Relaxed structures: Pm-3m CoAl(110) on Pm-3m ScF3(110)

2 cells of CoAl(110) on 1 of ScF3(110), with [1-10] along [001]; the film is strained by +1.2% and +1.2% in the plane and −0.3% along its normal. The learned potential PET-MAD placed the film on the substrate, for up to three pairs of terminations. DFT then relaxed up to 6 Å on each side of the interface, with the rest of the substrate held and the rest of the film rigid, and the same atoms of each slab alone.

The interface (12 Al, 12 Co, 21 F and 7 Sc atoms), relaxed in r2SCAN+rVV10:
52
Lattice="4.0316 0 0 0 5.7015 0 0 0 44.8" pbc="T T F"
F 0 0.717 6.897
Sc 0.005 0.013 8.585
F 2.02 5.467 8.614
F 4.031 4.084 9.816
F 0.001 1.382 9.989
Sc 0.003 2.854 11.376
F 2.018 2.851 11.401
F 0 1.425 12.792
F 0 4.276 12.792
Sc 0 0 14.217
F 2.016 0 14.217
F 0 1.425 15.643
F 0 4.276 15.643
Sc 0 2.851 17.068
F 2.016 2.851 17.068
F 0 1.425 18.494
F 0 4.276 18.494
Sc 0 0 19.919
F 2.016 0 19.919
F 0 1.425 21.344
F 0 4.276 21.344
Sc 0.009 2.845 22.763
F 2.025 2.878 22.751
F 3.985 1.289 24.034
F 0.077 4.076 24.349
F 2.118 5.469 25.327
Sc 0.108 5.698 25.534
F 1.006 1.795 26.416
Al 2.067 2.539 27.876
Al 2.096 5.327 28.041
Co 4.02 1.133 28.079
Co 0.056 3.994 28.134
Co 2.111 1.114 29.994
Al 0.09 2.534 30.016
Co 2.095 3.94 30.043
Al 0.086 5.389 30.021
Co 0.096 1.105 31.995
Al 2.108 2.524 31.995
Co 0.091 3.954 32.002
Al 2.108 5.383 31.987
Co 2.113 1.104 33.974
Al 0.096 2.53 33.982
Co 2.113 3.955 33.974
Al 0.096 5.38 33.982
Co 0.096 1.103 35.924
Co 0.096 3.954 35.924
Al 2.111 2.529 35.965
Al 2.111 5.38 35.965
Co 2.112 1.102 37.848
Co 2.112 3.953 37.848
Al 0.095 2.53 37.995
Al 0.095 5.381 37.995

The slab of Pm-3m ScF3(110) alone (21 F and 7 Sc atoms), relaxed in r2SCAN+rVV10:
28
Lattice="4.0316 0 0 0 5.7015 0 0 0 33.6" pbc="T T F"
F 0 0.717 6.573
Sc 0.005 0.013 8.261
F 2.02 5.467 8.291
F 4.031 4.084 9.492
F 0.001 1.382 9.666
Sc 0.003 2.854 11.052
F 2.018 2.851 11.078
F 0 1.425 12.469
F 0 4.276 12.469
Sc 0 0 13.894
F 2.016 0 13.894
F 0 1.425 15.319
F 0 4.276 15.319
Sc 0 2.851 16.745
F 2.016 2.851 16.745
F 0 1.425 18.17
F 0 4.276 18.17
Sc 0 0 19.596
F 2.016 0 19.596
F 0 1.425 21.021
F 0 4.276 21.021
F 2.016 2.847 22.395
Sc 0.001 2.853 22.435
F 4.031 1.543 23.946
F 0 4.174 23.932
F 2.015 5.689 25.029
Sc 4.031 0.007 25.218
F 4.031 0.058 27.034

The strained slab of Pm-3m CoAl(110) alone (12 Al and 12 Co atoms), relaxed in r2SCAN+rVV10:
24
Lattice="4.0316 0 0 0 5.7015 0 0 0 23.04" pbc="T T F"
Al 2.132 2.551 6.48
Al 2.132 5.402 6.479
Co 0.116 1.125 6.641
Co 0.116 3.976 6.641
Al 0.116 2.55 8.533
Al 0.116 5.401 8.533
Co 2.132 1.125 8.564
Co 2.132 3.976 8.564
Co 0.117 1.125 10.531
Al 2.132 2.55 10.522
Co 0.117 3.976 10.531
Al 2.132 5.401 10.522
Co 2.133 1.125 12.506
Al 0.116 2.55 12.514
Co 2.133 3.976 12.506
Al 0.116 5.401 12.514
Co 0.116 1.124 14.456
Al 2.131 2.55 14.497
Co 0.116 3.975 14.456
Al 2.131 5.401 14.497
Co 2.132 1.123 16.38
Co 2.132 3.974 16.38
Al 0.116 2.55 16.527
Al 0.116 5.401 16.527
